Relaxed structures from a DFT study of these cases:
- Al on In's site with added H near the interface of amorphous Al2O3 on amorphous In3GaZn2O8
- Al on In's site near the interface of amorphous Al2O3 on amorphous In3GaZn2O8

They can include metastable forms and reference structures, such as a clean host or a free molecule. Learned potentials proposed many of the starting structures, and made any amorphous part.

A periodic cell (Al52Ga10HIn30O158Zn20, charge +1), relaxed in r2SCAN:
271
Lattice="11 0 0 0 11 0 0 0 26.1985" pbc="T T T"
O 0.322 10.039 0.219
O 7.52 9.444 0.26
In 8.247 3.497 0.382
In 2.535 3.725 0.647
O 5.543 7.134 0.661
Zn 6.918 0.207 0.825
Zn 3.581 0.299 0.769
Ga 5.715 5.236 1.064
O 9.193 5.161 1.061
In 3.461 7.433 1.121
In 9.374 9.077 1.093
O 5.942 3.172 1.171
O 1.303 7.698 1.181
O 3.832 5.199 1.425
In 0.068 5.999 1.449
Zn 0.04 2.413 1.624
O 9.173 2.219 1.711
O 3.254 9.657 1.774
O 3.273 2.007 1.912
Zn 1.312 9.667 1.964
O 1.013 3.964 2.308
O 9.411 7.471 2.446
O 5.844 0.072 2.459
O 0.842 0.751 2.549
O 8.822 10.494 2.582
Zn 8.406 5.726 2.739
In 5.303 2.081 2.802
O 6.473 5.597 2.813
O 3.923 7.242 3.198
Ga 2.312 1.488 3.446
Zn 4.106 5.186 3.412
Ga 10.306 0.076 3.491
Zn 8.858 2.736 3.517
O 0.206 9.413 3.641
In 4.268 9.456 3.6
O 0.542 6.493 3.667
O 7.141 1.981 3.926
O 9.406 4.509 4.066
O 4.663 3.501 4.218
Ga 10.153 7.717 4.156
In 7.261 10.677 4.163
O 3.581 0.411 4.301
Zn 2.3 7.097 4.325
O 6.115 8.916 4.298
In 0.598 4.425 4.363
O 10.01 1.489 4.58
In 6.361 6.88 4.62
O 2.621 5.253 4.848
O 1.712 2.51 4.863
O 8.495 7.129 5.063
O 2.942 8.708 5.242
Zn 1.149 9.43 5.365
In 6.382 2.929 5.61
O 8.833 10.142 5.607
O 6.793 5.035 5.774
O 10.828 8.056 5.933
O 6.368 0.49 5.986
In 3.174 3.68 5.973
Zn 4.366 0.559 6.066
In 8.93 5.046 6.093
O 0.089 4.786 6.422
O 5.075 6.932 6.352
In 9.18 1.053 6.455
Zn 1.235 1.484 6.552
O 4.657 2.466 6.688
O 8.188 2.989 6.735
O 1.205 10.595 6.832
In 8.868 8.434 6.916
Zn 0.391 6.553 7.127
In 3.854 8.331 7.179
Zn 5.853 5.622 7.439
O 10.672 1.908 7.535
O 4.29 10.375 7.644
O 2.247 2.748 7.67
O 9.342 6.459 7.686
O 1.785 7.77 7.924
In 6.446 10.753 8.002
O 7.18 8.752 8.163
Ga 0.964 9.486 8.248
O 8.388 0.554 8.35
O 3.998 4.784 8.485
O 6.004 1.717 8.849
In 4.066 2.558 8.767
In 7.801 2.773 8.827
In 0.35 3.337 8.812
H 3.029 4.837 8.823
O 10.2 9.211 8.82
O 6.766 4.863 8.932
Zn 8.586 5.681 9.287
O 4.282 8.111 9.323
O 9.382 3.926 9.623
O 1.68 4.588 9.7
Zn 2.414 7.303 9.799
O 1.756 9.944 9.824
In 3.872 10.138 9.91
In 9.473 0.145 10.061
O 3.364 1.198 10.198
In 6.693 8.352 10.194
O 5.995 10.372 10.233
O 10.872 1.655 10.356
In 5.081 5.109 10.368
Ga 10.283 8.126 10.399
O 8.626 7.258 10.465
Zn 1.477 0.71 10.634
O 8.052 1.619 10.839
O 4.877 3.142 10.781
O 0.715 7.11 10.776
Zn 6.126 1.402 10.859
O 3.397 6.237 11.18
O 6.166 6.577 11.286
O 9.906 9.619 11.517
In 9.373 2.937 11.731
In 1.569 5.22 11.721
Ga 3.582 2.291 11.937
O 3.726 9.587 12.048
Zn 8.046 6.35 12.168
O 10.964 4.023 12.327
In 4.542 7.561 12.341
O 2.151 1.126 12.426
O 8.001 4.474 12.477
O 6.311 8.754 12.567
O 5.136 1.346 12.719
O 2.985 3.856 12.728
Zn 5.386 10.42 12.879
O 10.027 1.445 13.283
Ga 9.944 9.027 13.281
O 8.712 7.628 13.467
Ga 0.834 1.419 13.635
In 2.401 9.518 13.649
O 0.616 8.383 13.72
O 1.068 5.629 13.993
O 3.41 7.595 14.004
O 5.671 3.958 14.136
Al 0.024 4.24 14.062
Al 7.563 4.227 14.177
Ga 5.871 2.127 14.253
Zn 3.786 4.505 14.308
O 7.677 2.431 14.451
In 7.16 8.587 14.543
O 6.292 10.518 14.648
O 1.214 10.935 14.644
O 0.954 2.896 14.708
O 9.469 4.555 14.838
O 9.377 9.942 14.805
Al 0.775 7.069 14.899
In 9.13 1.097 15.193
O 7.29 5.707 15.263
O 3.059 9.427 15.717
O 4.042 5.785 15.841
O 10.212 7.244 15.799
Al 3.635 7.669 15.841
O 5.204 1.605 15.93
Al 8.987 5.947 15.861
O 5.633 7.707 15.883
O 1.915 6.914 16.21
Al 6.107 0.093 16.293
O 2.993 3.551 16.256
Al 5.779 5.864 16.309
Al 9.773 8.948 16.282
Al 1.801 10.532 16.31
Al 1.212 2.661 16.471
O 8.076 8.498 16.593
O 10.371 2.084 16.65
Al 2.36 5.218 16.673
O 7.793 0.423 16.767
O 2.04 1.169 16.892
Al 4.509 2.907 16.964
O 0.633 4.317 17.043
O 0.263 9.716 16.959
O 5.735 4.198 17.157
Al 9.766 3.564 17.429
O 8.874 5.133 17.427
O 5.476 9.855 17.374
Al 6.534 8.285 17.459
O 8.02 2.882 17.84
O 3.849 7.763 17.846
O 6.62 6.421 17.911
Al 7.255 4.471 18.07
O 2.568 10.271 18.218
Al 7.893 1.225 18.342
Al 4.071 9.418 18.34
O 2.539 5.316 18.431
O 4.188 2.073 18.461
Al 2.522 1.158 18.722
Al 0.808 9.624 18.696
O 1.404 2.587 18.844
Al 2.701 6.975 18.94
Al 1.099 4.387 19.082
O 6.439 0.612 19.16
O 10.162 3.496 19.205
O 1.314 8.004 19.168
O 6.797 8.56 19.225
O 10.133 9.097 19.299
O 9.306 0.886 19.364
O 0.01 5.755 19.45
O 0.763 0.214 19.585
Al 10.863 1.861 19.57
Al 7.187 6.823 19.663
O 7.475 4.772 19.833
Al 10.642 7.443 19.916
Al 5.056 1.574 19.965
Al 9.407 5.046 19.985
O 8.897 6.819 20.032
O 4.503 9.386 20.137
Al 6.351 10.012 20.283
Al 9.451 10.361 20.275
O 3.338 0.906 20.397
O 3.404 6.797 20.546
O 1.813 4.33 20.906
O 5.905 6.419 20.855
O 5.891 2.868 20.962
O 7.938 10.221 21.075
O 0.402 1.911 21.307
Al 6.104 4.669 21.312
Al 4.792 7.789 21.293
O 5.547 0.396 21.393
Al 0.914 0.195 21.491
Al 3.769 10.513 21.483
Al 2.914 5.517 21.649
O 0.123 7.432 21.632
O 2.055 9.84 21.566
O 9.801 4.636 21.658
O 10.372 10.407 21.761
O 6.125 8.807 21.973
Al 1.35 3.108 22.094
O 4.333 4.592 22.214
Al 6.462 1.716 22.296
Al 1.67 8.159 22.401
Al 0.082 5.761 22.547
O 3.591 8.258 22.596
O 8.129 2.272 22.706
Al 7.523 9.569 22.659
O 7.147 4.85 22.83
O 1.86 6.31 22.821
O 2.736 2.407 23.006
Al 8.776 4.063 22.988
O 0.623 4.052 23.347
O 3.955 10.912 23.303
O 0.979 0.412 23.455
Al 4.106 3.408 23.521
O 8.933 8.88 23.486
Al 10.406 9.977 23.451
O 7.011 0.066 23.602
O 5.551 2.39 23.696
O 9.801 5.885 23.798
Al 2.619 0.854 23.89
O 0.703 8.79 23.878
O 4.95 6.404 24.132
Al 6.504 5.734 24.249
Al 4.087 7.875 24.226
Al 8.452 1.414 24.259
Al 9.196 7.363 24.44
Al 5.377 10.771 24.363
O 9.788 0.292 24.59
O 9.306 3.357 24.615
O 5.33 9.068 24.836
O 7.503 7.085 24.863
Al 0.033 3.837 24.969
O 3.964 3.372 25.307
Al 0.494 0.585 25.37
O 2.768 8.024 25.373
O 2.315 0.596 25.568
Al 5.643 2.568 25.606
O 6.552 4.571 25.589
Al 0.97 8.38 25.64
O 7.415 1.76 25.674
O 5.152 0.737 25.845
O 10.212 7.744 25.829
Al 6.494 8.179 25.843
O 0.431 2.316 25.868
O 0.97 4.934 25.996

A periodic cell (Al52Ga10HIn30O158Zn20, net moment 1 μB), relaxed in r2SCAN:
271
Lattice="11 0 0 0 11 0 0 0 26.1985" pbc="T T T"
O 0.332 10.04 0.212
O 7.525 9.446 0.258
In 8.216 3.507 0.403
O 5.512 7.133 0.63
In 2.532 3.692 0.662
Zn 6.94 0.228 0.804
Zn 3.594 0.29 0.778
O 9.211 5.17 1.007
Ga 5.699 5.238 1.056
In 3.435 7.42 1.119
In 9.379 9.068 1.107
O 5.939 3.167 1.156
O 1.283 7.692 1.171
O 3.82 5.183 1.424
In 0.089 5.965 1.472
O 9.151 2.219 1.7
Zn 0.026 2.341 1.653
O 3.254 9.633 1.756
O 3.268 1.991 1.918
Zn 1.31 9.676 1.979
O 1.008 3.909 2.311
O 5.856 0.097 2.412
O 9.436 7.455 2.445
O 0.845 0.715 2.602
O 8.86 10.492 2.585
Zn 8.425 5.718 2.702
In 5.301 2.089 2.807
O 6.497 5.599 2.764
O 3.91 7.208 3.188
Zn 4.087 5.168 3.424
Ga 2.323 1.479 3.478
Zn 8.852 2.727 3.518
Ga 10.309 0.016 3.594
In 4.264 9.418 3.59
O 0.557 6.438 3.656
O 0.233 9.364 3.673
O 7.14 1.968 3.93
O 9.41 4.51 4.033
In 7.266 10.674 4.126
O 4.661 3.504 4.23
Ga 10.189 7.674 4.163
O 6.154 8.902 4.179
O 3.605 0.376 4.272
In 0.6 4.363 4.372
Zn 2.304 7.08 4.353
O 10.029 1.514 4.58
In 6.381 6.878 4.581
O 1.771 2.51 4.914
O 2.59 5.243 4.881
O 8.514 7.121 5.059
O 2.993 8.68 5.25
Zn 1.19 9.36 5.409
O 8.917 10.138 5.534
In 6.356 2.857 5.64
O 6.77 4.983 5.703
O 6.392 0.459 5.98
In 8.88 5.065 6.05
O 10.89 7.962 5.954
Zn 4.352 0.47 6.05
In 3.217 3.76 6.082
O 5.186 6.998 6.332
In 9.161 1.045 6.443
O 0.003 4.666 6.431
Zn 1.295 1.469 6.564
O 4.58 2.341 6.656
O 8.194 2.985 6.739
O 1.302 10.588 6.819
In 8.914 8.438 6.902
Zn 0.413 6.478 7.243
In 3.926 8.311 7.217
Zn 5.791 5.505 7.344
O 10.702 1.748 7.562
O 9.366 6.455 7.67
O 4.313 10.357 7.674
O 2.175 2.826 7.758
O 1.872 7.897 7.942
In 6.45 10.783 8.028
O 7.237 8.808 8.133
O 4.124 4.743 8.192
Ga 1.001 9.562 8.284
O 8.383 0.58 8.358
In 0.201 3.52 8.428
H 2.245 5.017 8.515
In 4.08 2.588 8.745
In 7.803 2.824 8.84
O 10.236 9.216 8.838
O 6.01 1.755 8.857
O 6.832 4.87 8.904
O 1.369 5.308 8.857
Zn 8.569 5.74 9.269
O 4.463 8.108 9.383
O 9.454 3.996 9.569
Zn 2.197 7.137 9.701
O 1.746 10.032 9.872
In 3.86 10.137 9.919
In 9.482 0.196 10.066
In 5.009 5.207 10.129
In 6.623 8.339 10.112
O 3.403 1.226 10.185
O 5.989 10.409 10.293
O 10.849 1.725 10.384
Ga 10.232 8.165 10.434
O 8.581 7.29 10.472
Zn 1.496 0.851 10.578
O 4.802 3.269 10.748
Zn 6.13 1.443 10.85
O 8.058 1.721 10.829
O 0.639 7.134 10.936
O 3.269 6.232 11.067
O 6.107 6.532 11.264
O 9.893 9.651 11.56
In 9.475 3.006 11.659
Ga 3.596 2.397 11.93
In 1.576 5.501 12.097
O 3.703 9.584 12.057
Zn 7.975 6.364 12.153
In 4.502 7.548 12.251
O 2.168 1.26 12.396
O 0.035 4.128 12.355
O 8.088 4.495 12.518
O 6.261 8.717 12.584
O 5.141 1.391 12.69
O 2.984 3.967 12.774
Zn 5.401 10.436 12.798
O 10.064 1.566 13.313
Ga 9.92 9.009 13.298
O 8.689 7.614 13.499
Ga 0.874 1.444 13.633
In 2.374 9.454 13.622
O 0.581 8.345 13.791
O 3.37 7.492 13.948
O 5.699 3.942 14.149
Al 10.988 4.192 14.121
Ga 5.884 2.103 14.248
Al 7.58 4.212 14.188
O 1 5.623 14.181
Zn 3.857 4.528 14.33
O 7.679 2.421 14.479
In 7.111 8.589 14.525
O 6.283 10.548 14.618
O 1.242 10.927 14.598
O 0.977 2.893 14.751
O 9.385 9.967 14.811
O 9.457 4.517 14.932
Al 0.72 7.098 15.037
In 9.149 1.113 15.189
O 7.281 5.691 15.291
O 3.045 9.383 15.676
Al 3.633 7.644 15.816
O 5.207 1.605 15.935
O 4.036 5.774 15.866
Al 8.958 5.944 15.906
O 10.163 7.259 15.894
O 5.605 7.696 15.873
Al 6.116 0.093 16.277
O 2.992 3.543 16.299
Al 5.774 5.858 16.329
O 1.926 6.927 16.275
Al 9.725 8.987 16.303
Al 1.806 10.517 16.275
Al 1.224 2.654 16.519
O 8.026 8.537 16.581
O 10.381 2.075 16.681
Al 2.353 5.205 16.687
O 7.801 0.419 16.763
O 2.051 1.143 16.876
O 0.259 9.719 16.94
Al 4.509 2.894 16.977
O 0.625 4.328 17.052
O 5.724 4.194 17.183
Al 9.764 3.57 17.42
O 5.46 9.862 17.355
O 8.865 5.14 17.478
Al 6.5 8.289 17.453
O 8.02 2.878 17.837
O 6.61 6.428 17.911
O 3.87 7.757 17.856
Al 7.247 4.457 18.086
O 2.568 10.252 18.199
Al 7.89 1.22 18.337
Al 4.073 9.413 18.342
O 2.535 5.311 18.445
O 4.185 2.053 18.466
Al 2.518 1.137 18.715
Al 0.808 9.625 18.677
O 1.403 2.582 18.799
Al 2.697 6.977 18.93
Al 1.086 4.388 19.081
O 6.438 0.608 19.155
O 10.168 3.498 19.2
O 1.306 8.005 19.157
O 6.781 8.565 19.216
O 10.127 9.103 19.28
O 9.305 0.883 19.358
O 0.003 5.763 19.442
Al 10.862 1.857 19.547
O 0.771 0.217 19.563
Al 7.174 6.83 19.66
O 7.466 4.77 19.841
Al 10.634 7.448 19.907
Al 5.053 1.567 19.972
Al 9.398 5.053 19.967
O 8.886 6.827 20.02
O 4.494 9.385 20.135
Al 6.343 10.01 20.282
Al 9.445 10.36 20.27
O 3.322 0.9 20.398
O 3.388 6.802 20.545
O 5.891 6.415 20.845
O 1.795 4.324 20.901
O 5.892 2.858 20.963
O 7.933 10.219 21.067
O 0.405 1.912 21.283
Al 6.097 4.663 21.311
Al 4.781 7.784 21.295
O 5.537 0.391 21.382
Al 0.918 0.198 21.484
O 2.045 9.832 21.548
Al 3.758 10.506 21.481
O 9.799 4.645 21.639
Al 2.9 5.514 21.638
O 0.111 7.438 21.624
O 10.373 10.412 21.748
O 6.121 8.803 21.959
Al 1.331 3.11 22.098
O 4.321 4.589 22.195
Al 6.47 1.698 22.309
Al 1.66 8.162 22.396
Al 0.066 5.766 22.538
O 3.581 8.266 22.593
O 8.133 2.292 22.697
Al 7.507 9.579 22.655
O 7.139 4.864 22.824
O 1.843 6.307 22.81
O 2.727 2.422 23.003
Al 8.779 4.103 22.988
O 3.945 10.916 23.292
O 0.989 0.423 23.437
O 0.595 4.049 23.351
Al 10.393 9.981 23.441
Al 4.101 3.417 23.516
O 8.92 8.888 23.472
O 6.981 0.077 23.568
O 5.545 2.401 23.685
O 9.756 5.885 23.77
Al 2.622 0.869 23.889
O 0.696 8.8 23.867
O 4.933 6.402 24.091
Al 6.489 5.744 24.243
Al 4.077 7.876 24.225
Al 8.511 1.499 24.267
Al 9.175 7.37 24.433
Al 5.367 10.773 24.353
O 9.795 0.307 24.572
O 9.305 3.345 24.609
O 5.322 9.07 24.826
O 7.481 7.098 24.854
Al 0.035 3.818 24.988
O 3.956 3.371 25.299
Al 0.503 0.575 25.369
O 2.751 8.014 25.36
O 2.323 0.601 25.563
Al 5.635 2.565 25.594
O 6.54 4.58 25.577
Al 0.957 8.382 25.637
O 7.416 1.77 25.652
O 5.144 0.743 25.823
O 10.198 7.763 25.803
Al 6.484 8.193 25.849
O 0.419 2.296 25.878
O 0.98 4.916 25.998

A periodic cell (Al52Ga10HIn30O158Zn20, net moment 1 μB), relaxed in r2SCAN:
271
Lattice="11 0 0 0 11 0 0 0 26.1985" pbc="T T T"
O 0.342 10.066 0.216
O 7.561 9.467 0.265
In 8.24 3.506 0.41
O 5.539 7.16 0.627
In 2.555 3.718 0.662
Zn 3.612 0.294 0.751
Zn 6.948 0.251 0.759
O 9.22 5.189 0.968
Ga 5.732 5.266 1.046
In 3.456 7.441 1.102
In 9.418 9.104 1.113
O 5.981 3.181 1.155
O 1.307 7.732 1.163
O 3.858 5.202 1.423
In 0.092 6.01 1.41
O 9.179 2.193 1.679
Zn 0.059 2.272 1.652
O 3.28 9.658 1.75
O 3.321 1.988 1.893
Zn 1.331 9.693 2.009
O 1.028 3.876 2.245
O 5.918 0.09 2.398
O 9.48 7.47 2.432
O 0.872 0.679 2.649
O 8.951 10.483 2.643
Zn 8.477 5.704 2.692
In 5.352 2.086 2.797
O 6.538 5.631 2.757
O 3.943 7.253 3.157
Ga 2.394 1.439 3.434
Zn 4.182 5.197 3.424
Zn 8.936 2.678 3.511
O 0.61 6.435 3.588
In 4.317 9.409 3.566
O 0.34 9.338 3.761
Ga 10.352 10.948 3.754
O 7.202 1.956 3.914
O 9.45 4.485 3.971
Ga 10.279 7.673 4.141
In 7.323 10.677 4.099
O 3.709 0.377 4.248
O 4.754 3.515 4.223
O 6.193 8.923 4.248
In 0.668 4.365 4.275
Zn 2.333 7.085 4.306
In 6.519 6.882 4.583
O 10.111 1.522 4.667
O 1.857 2.53 4.815
O 2.667 5.244 4.801
O 8.633 7.112 5.058
O 3.006 8.663 5.248
O 9.064 10.134 5.492
In 6.41 2.864 5.618
Zn 1.229 9.364 5.609
O 6.915 4.954 5.688
Zn 4.437 0.478 6.03
O 6.582 0.518 6.018
In 9.005 4.969 6.038
O 10.995 7.908 5.972
In 3.24 3.786 6.069
O 5.239 6.863 6.236
Zn 1.244 1.519 6.347
O 0.096 4.609 6.287
In 9.089 1.019 6.473
O 4.615 2.334 6.634
O 8.241 2.953 6.793
In 9.053 8.382 6.888
O 1.551 10.652 6.919
Zn 0.45 6.328 7.091
In 4.013 8.229 7.07
Zn 5.915 5.438 7.324
O 4.462 10.267 7.545
O 10.792 1.379 7.608
O 2.118 2.799 7.652
O 9.476 6.349 7.691
O 2.229 6.846 7.821
H 2.787 6.035 7.927
O 7.263 8.726 7.904
In 6.528 10.744 8.029
O 4.154 4.731 8.058
O 8.388 0.62 8.48
Ga 0.562 10.57 8.486
In 3.968 2.538 8.691
O 10.165 9.274 8.739
O 5.928 1.698 8.947
In 7.745 2.766 8.876
O 6.873 4.812 8.94
In 0.42 2.83 9.041
O 4.46 8.007 9.168
Zn 8.739 5.523 9.273
O 1.859 9.593 9.632
O 9.523 3.696 9.691
Zn 2.179 7.6 9.739
In 4.011 10.073 9.727
In 6.607 8.112 9.804
O 0.145 0.765 10.027
O 3.316 1.031 10.011
In 4.807 5.245 10.037
Ga 10.154 8.111 10.24
O 6.134 10.154 10.177
In 9.155 0.097 10.358
O 1.774 3.683 10.363
O 8.531 7.179 10.365
O 0.484 6.917 10.54
O 4.588 3.286 10.696
Zn 1.768 0.155 10.933
Zn 5.876 1.651 10.923
O 7.917 1.706 10.965
O 3.149 6.368 10.979
O 5.994 6.534 11.148
O 9.833 9.485 11.533
Ga 2.971 2.803 11.56
In 1.382 5.34 11.771
O 3.62 9.594 11.948
In 9.11 3.052 11.951
Zn 7.818 6.474 12.126
In 4.421 7.524 12.235
O 2.096 1.362 12.36
O 10.809 4.022 12.405
O 7.863 4.613 12.599
O 5.252 1.254 12.687
O 6.151 8.602 12.719
O 2.871 4.16 12.808
Zn 5.463 10.374 12.764
O 9.99 1.388 13.218
Ga 9.885 8.951 13.309
O 8.637 7.588 13.518
Ga 0.795 1.457 13.613
O 0.594 8.399 13.739
In 2.433 9.468 13.668
O 0.881 5.702 13.982
O 3.391 7.556 13.994
Al 10.937 4.266 14.133
Ga 5.865 2.051 14.203
O 5.633 3.897 14.254
Al 7.46 4.257 14.282
Zn 3.81 4.531 14.345
O 7.69 2.444 14.395
In 7.069 8.551 14.588
O 1.288 10.974 14.58
O 0.895 2.912 14.718
O 6.329 10.523 14.665
O 9.388 9.949 14.816
Al 0.717 7.106 14.945
O 9.406 4.536 14.982
In 9.106 1.089 15.181
O 7.232 5.723 15.361
O 3.033 9.407 15.729
Al 3.611 7.655 15.849
O 5.227 1.604 15.935
O 4.016 5.789 15.897
Al 8.934 5.993 15.93
O 10.173 7.278 15.852
O 5.581 7.709 15.953
O 1.89 6.905 16.213
Al 6.119 0.094 16.299
O 2.972 3.548 16.273
Al 9.733 8.986 16.309
Al 1.789 10.55 16.28
Al 5.73 5.882 16.403
Al 1.194 2.67 16.48
O 8.043 8.501 16.619
O 10.349 2.091 16.653
Al 2.342 5.215 16.692
O 7.807 0.427 16.783
O 2.019 1.174 16.882
O 0.253 9.747 16.944
Al 4.507 2.901 16.952
O 0.612 4.338 17.026
O 5.7 4.212 17.229
Al 9.749 3.602 17.391
O 5.463 9.874 17.393
O 8.859 5.184 17.508
Al 6.506 8.304 17.494
O 8.009 2.912 17.819
O 3.818 7.777 17.865
O 6.59 6.44 17.968
Al 7.237 4.487 18.11
O 2.556 10.291 18.217
Al 7.889 1.257 18.34
Al 4.051 9.432 18.345
O 2.513 5.33 18.446
O 4.173 2.068 18.451
Al 2.511 1.171 18.716
Al 0.799 9.653 18.683
O 1.396 2.608 18.821
Al 2.673 6.99 18.953
Al 1.074 4.404 19.091
O 6.438 0.644 19.155
O 10.162 3.524 19.182
O 1.294 8.033 19.165
O 6.789 8.586 19.247
O 10.116 9.127 19.281
O 9.297 0.921 19.366
O 0.003 5.789 19.443
O 0.751 0.24 19.573
Al 10.854 1.887 19.555
Al 7.177 6.853 19.695
O 7.471 4.784 19.865
Al 10.628 7.474 19.917
Al 5.046 1.595 19.964
Al 9.399 5.074 19.963
O 8.888 6.848 20.044
O 4.49 9.405 20.136
Al 6.341 10.042 20.286
Al 9.445 10.392 20.269
O 3.316 0.931 20.4
O 3.388 6.819 20.553
O 1.796 4.351 20.909
O 5.891 6.436 20.869
O 5.886 2.881 20.961
O 7.933 10.25 21.068
O 0.397 1.938 21.291
Al 6.102 4.681 21.32
Al 4.783 7.81 21.297
O 5.534 0.415 21.377
Al 0.915 0.222 21.485
O 2.045 9.856 21.547
Al 3.757 10.532 21.475
O 9.813 4.662 21.634
O 0.117 7.461 21.631
Al 2.905 5.534 21.651
O 10.371 10.433 21.75
O 6.122 8.83 21.965
Al 1.336 3.13 22.099
O 4.326 4.61 22.204
Al 6.478 1.72 22.3
Al 1.667 8.186 22.399
Al 0.075 5.783 22.537
O 3.586 8.29 22.595
O 8.142 2.317 22.685
Al 7.515 9.599 22.653
O 7.149 4.883 22.827
O 1.848 6.332 22.817
O 2.734 2.442 23.002
Al 8.793 4.128 22.986
O 3.952 10.934 23.286
O 0.994 0.449 23.431
O 0.606 4.071 23.351
Al 10.393 9.997 23.439
Al 4.109 3.433 23.517
O 8.926 8.903 23.474
O 6.992 0.1 23.558
O 5.554 2.419 23.68
O 9.76 5.899 23.766
Al 2.629 0.886 23.88
O 0.706 8.83 23.868
O 4.949 6.431 24.093
Al 6.502 5.766 24.243
Al 4.099 7.907 24.222
Al 8.531 1.528 24.253
Al 5.38 10.8 24.339
Al 9.19 7.386 24.436
O 9.802 0.324 24.567
O 9.321 3.357 24.601
O 5.348 9.099 24.826
O 7.499 7.116 24.857
Al 0.051 3.832 24.988
O 3.972 3.389 25.3
Al 0.513 0.591 25.355
O 2.772 8.048 25.353
O 2.333 0.606 25.552
O 7.432 1.791 25.635
Al 5.656 2.596 25.587
O 6.551 4.593 25.57
Al 0.979 8.419 25.635
O 5.164 0.765 25.814
O 10.224 7.775 25.803
Al 6.511 8.22 25.849
O 0.439 2.308 25.87
O 1.004 4.946 25.975
